Relaxed structures from a DFT study of W on Hf's site next to a vacancy of Hf in HfZrO4 (Pc)

They can include metastable forms and reference structures, such as a clean host or a free molecule. Learned potentials proposed many of the starting structures, and made any amorphous part.

A periodic cell (Hf22O96WZr24, charge -2), relaxed in r2SCAN:
143
Lattice="-5.2808 -10.1022 5.078 -5.2348 5.0511 -10.1561 5.2962 -5.0511 -10.1561" pbc="T T T"
Zr -0.119 -1.115 -17.809
O -1.154 0.279 -16.595
O -1.33 -4.856 -16.462
O -0.513 -2.463 -15.99
Hf -2.433 -6.226 -15.247
W 0.225 -3.868 -15.239
O -3.763 -5.228 -13.971
O -1.059 -4.786 -14.047
O -3.953 -0.147 -13.906
O -1.106 0.294 -13.874
O 0.667 -2.92 -13.597
O -4.521 -7.928 -13.426
O -1.897 -7.17 -13.41
O -4.575 -2.913 -13.357
O -1.893 -2.131 -12.986
Zr -2.757 1.083 -12.771
Zr -2.745 -8.905 -12.691
Zr -5.4 -6.239 -12.684
Zr -0.101 -6.233 -12.686
Zr 2.539 -3.881 -12.712
Zr -0.191 -1.136 -12.704
Zr -2.783 -3.808 -12.64
O -3.934 -10.392 -11.412
O -1.345 -9.905 -11.419
O -4.017 -5.249 -11.404
O 1.27 -5.233 -11.443
O -1.362 -4.861 -11.438
O 3.885 -4.859 -11.442
O -3.984 -0.216 -11.364
O -1.363 0.216 -11.373
O 1.937 -2.842 -10.953
O -3.314 -7.937 -10.881
O -0.684 -7.242 -10.89
O -3.309 2.18 -10.863
O -5.925 -7.209 -10.817
O -5.949 -2.185 -10.833
O -3.313 -2.911 -10.746
O -0.615 -2.13 -10.701
Hf -2.413 -11.264 -10.152
Hf -5.095 -8.988 -10.164
Hf 0.222 -8.929 -10.162
Hf -2.431 -6.231 -10.164
Hf 2.847 -6.228 -10.175
Hf -2.402 -1.189 -10.151
Hf -5.08 -3.883 -10.146
Hf 0.234 -3.863 -10.13
Hf -5.031 1.182 -10.135
O 4.088 -4.876 -8.957
O -3.81 -10.3 -8.9
O -1.188 -9.923 -8.907
O -3.816 -5.255 -8.888
O 1.483 -5.244 -8.924
O -6.451 -4.851 -8.869
O -1.176 -4.859 -8.898
O -6.411 0.165 -8.895
O -1.182 0.207 -8.861
O -3.787 -0.211 -8.826
O 0.707 -7.907 -8.396
O -1.923 -7.228 -8.359
O 3.392 -7.219 -8.365
O 0.748 -2.868 -8.351
O -1.941 -12.27 -8.333
O -4.526 -7.917 -8.322
O -7.195 -7.205 -8.3
O -4.588 -2.905 -8.305
O -7.205 -2.151 -8.314
O -1.932 -2.159 -8.287
O -4.508 2.185 -8.334
Zr -0.131 -11.272 -7.617
Zr -2.777 -8.917 -7.616
Zr -5.41 -6.262 -7.613
Zr -0.125 -6.22 -7.592
Zr -8.029 -3.872 -7.613
Zr -2.78 -3.879 -7.628
Zr -5.424 -1.193 -7.624
Zr -0.125 -1.209 -7.619
Zr -2.753 1.196 -7.614
Zr 2.454 -8.837 -7.541
Zr 2.525 -3.944 -7.522
O 1.101 -5.085 -6.455
O 1.251 -10.394 -6.335
O -4.02 -10.284 -6.338
O -1.381 -9.912 -6.337
O -9.291 -5.237 -6.334
O -4.052 -5.224 -6.334
O -6.675 -4.864 -6.325
O -1.467 -4.873 -6.337
O -4.144 -0.081 -6.275
O -1.424 0.165 -6.328
O 1.853 -8.006 -5.879
O -0.713 -12.303 -5.793
O -3.349 -7.911 -5.786
O -0.728 -7.227 -5.773
O -8.586 -2.881 -5.768
O 1.958 -2.857 -5.755
O -3.37 -2.817 -5.803
O -5.986 -2.193 -5.791
O -0.692 -2.198 -5.774
O -5.954 -7.219 -5.738
O -3.319 2.084 -5.661
Hf 0.188 -13.966 -5.087
Hf -2.441 -11.279 -5.068
Hf -5.077 -8.942 -5.076
Hf 0.251 -8.889 -5.074
Hf -7.721 -6.247 -5.086
Hf -2.466 -6.227 -5.081
Hf -5.098 -3.879 -5.092
Hf 0.21 -3.926 -5.063
Hf -2.398 -1.211 -5.059
O -3.824 -10.279 -3.811
O -1.202 -9.933 -3.8
O -9.105 -5.232 -3.81
O -3.869 -5.243 -3.817
O -6.479 -4.841 -3.808
O -1.275 -4.826 -3.825
O -3.82 -0.178 -3.841
O -1.176 0.187 -3.816
O -1.931 -12.302 -3.256
O -1.946 -7.202 -3.252
O -4.567 -2.877 -3.272
O 0.726 -2.827 -3.274
O -4.57 -7.934 -3.241
O -7.207 -7.201 -3.237
O -1.941 -2.151 -3.248
Zr -0.128 -6.192 -2.571
Zr -2.785 -3.884 -2.55
Zr -2.77 -8.913 -2.534
Zr -5.413 -6.225 -2.55
Zr -0.122 -1.19 -2.538
O -4.052 -10.285 -1.258
O -4.02 -5.248 -1.268
O -1.388 -4.845 -1.266
O -1.418 -9.912 -1.245
O -3.349 -7.902 -0.688
O -6.005 -7.258 -0.725
O -3.349 -2.859 -0.737
O -0.699 -2.192 -0.713
Hf -2.448 -11.295 0.028
Hf -5.081 -8.928 -0.004
Hf -2.439 -6.202 0.007
O -3.835 -10.268 1.265
O -3.852 -5.225 1.262
O -4.594 -7.935 1.827

A periodic cell (Hf22O96WZr24, charge -3, net moment 1 μB), relaxed in r2SCAN:
143
Lattice="-5.2808 -10.1022 5.078 -5.2348 5.0511 -10.1561 5.2962 -5.0511 -10.1561" pbc="T T T"
Zr -0.135 -1.162 -17.78
O -1.161 0.286 -16.593
O -1.364 -4.915 -16.478
O -0.566 -2.521 -16.186
Hf -2.432 -6.221 -15.236
W 0.242 -3.851 -15.231
O -3.795 -5.246 -13.968
O -1.129 -4.788 -13.999
O -3.958 -0.148 -13.919
O -1.102 0.286 -13.88
O 0.662 -2.919 -13.559
O -4.528 -7.932 -13.419
O -1.904 -7.187 -13.402
O -4.571 -2.919 -13.354
O -1.912 -2.112 -12.952
Zr -2.755 1.076 -12.784
Zr -2.751 -8.918 -12.688
Zr -5.397 -6.236 -12.686
Zr -0.121 -6.215 -12.705
Zr 2.523 -3.878 -12.72
Zr -2.767 -3.824 -12.657
Zr -0.189 -1.143 -12.701
O 3.886 -4.851 -11.452
O -3.935 -10.375 -11.413
O -1.345 -9.903 -11.415
O -4.011 -5.248 -11.406
O 1.264 -5.23 -11.446
O -1.362 -4.857 -11.416
O -3.98 -0.221 -11.384
O -1.361 0.222 -11.377
O -3.316 -7.933 -10.874
O -0.683 -7.237 -10.879
O 1.943 -2.849 -10.941
O -3.303 2.179 -10.895
O -5.922 -7.205 -10.815
O -5.943 -2.185 -10.838
O -3.305 -2.92 -10.733
O -0.604 -2.125 -10.69
Hf -2.416 -11.264 -10.156
Hf -5.095 -8.988 -10.169
Hf 0.23 -8.919 -10.151
Hf -2.43 -6.233 -10.16
Hf 2.846 -6.22 -10.191
Hf -2.402 -1.194 -10.164
Hf -5.028 1.18 -10.157
Hf -5.074 -3.878 -10.144
Hf 0.232 -3.868 -10.129
O 4.081 -4.882 -8.955
O -3.806 -10.296 -8.901
O -1.18 -9.918 -8.9
O -3.818 -5.258 -8.884
O 1.478 -5.244 -8.928
O -6.449 -4.854 -8.868
O -1.178 -4.856 -8.888
O -3.785 -0.214 -8.855
O -6.392 0.165 -8.901
O -1.182 0.204 -8.867
O 0.708 -7.906 -8.381
O -1.927 -7.227 -8.353
O 3.374 -7.225 -8.423
O -4.484 2.197 -8.402
O -1.942 -12.265 -8.328
O -4.529 -7.92 -8.316
O -7.194 -7.21 -8.308
O -4.589 -2.907 -8.296
O 0.748 -2.869 -8.347
O -7.2 -2.161 -8.323
O -1.935 -2.155 -8.284
Zr -0.124 -11.267 -7.614
Zr -2.777 -8.92 -7.617
Zr -5.414 -6.263 -7.611
Zr -0.125 -6.223 -7.592
Zr -8.029 -3.867 -7.606
Zr -2.784 -3.875 -7.625
Zr -5.416 -1.181 -7.61
Zr -0.125 -1.207 -7.623
Zr -2.764 1.183 -7.62
Zr 2.493 -8.816 -7.504
Zr 2.528 -3.948 -7.529
O 1.099 -5.082 -6.459
O 1.235 -10.383 -6.325
O -4.021 -10.286 -6.339
O -1.388 -9.913 -6.334
O -9.3 -5.241 -6.336
O -4.055 -5.229 -6.331
O -6.684 -4.875 -6.322
O -1.469 -4.872 -6.336
O -4.092 -0.098 -6.31
O -1.4 0.179 -6.336
O 1.845 -7.997 -5.855
O -0.71 -12.301 -5.784
O -3.348 -7.914 -5.784
O -0.732 -7.226 -5.772
O -8.592 -2.881 -5.77
O 1.958 -2.855 -5.757
O -3.362 -2.831 -5.792
O -5.985 -2.21 -5.782
O -0.697 -2.19 -5.78
O -5.953 -7.221 -5.736
O -3.312 2.115 -5.69
Hf 0.185 -13.976 -5.079
Hf -2.441 -11.284 -5.068
Hf -5.079 -8.943 -5.077
Hf 0.241 -8.894 -5.073
Hf -7.731 -6.256 -5.079
Hf -2.468 -6.225 -5.081
Hf -5.1 -3.881 -5.084
Hf 0.203 -3.919 -5.07
Hf -2.418 -1.19 -5.08
O -3.826 -10.28 -3.813
O -1.213 -9.929 -3.797
O -9.1 -5.23 -3.812
O -3.866 -5.247 -3.81
O -6.477 -4.847 -3.805
O -1.276 -4.826 -3.828
O -3.834 -0.201 -3.832
O -1.188 0.195 -3.828
O -1.933 -12.299 -3.252
O -1.944 -7.205 -3.256
O -4.576 -2.882 -3.266
O 0.725 -2.824 -3.287
O -1.946 -2.148 -3.264
O -4.568 -7.936 -3.239
O -7.199 -7.202 -3.232
Zr -0.128 -6.197 -2.58
Zr -2.79 -3.872 -2.552
Zr -0.13 -1.187 -2.551
Zr -2.77 -8.914 -2.534
Zr -5.413 -6.224 -2.543
O -4.042 -10.286 -1.26
O -4.019 -5.245 -1.26
O -1.389 -4.849 -1.273
O -1.413 -9.909 -1.244
O -3.343 -7.9 -0.691
O -5.989 -7.246 -0.712
O -3.352 -2.855 -0.745
O -0.705 -2.197 -0.746
Hf -2.446 -11.294 0.026
Hf -5.078 -8.925 -0.009
Hf -2.436 -6.196 0.014
O -3.836 -10.264 1.263
O -3.831 -5.214 1.275
O -4.596 -7.932 1.826
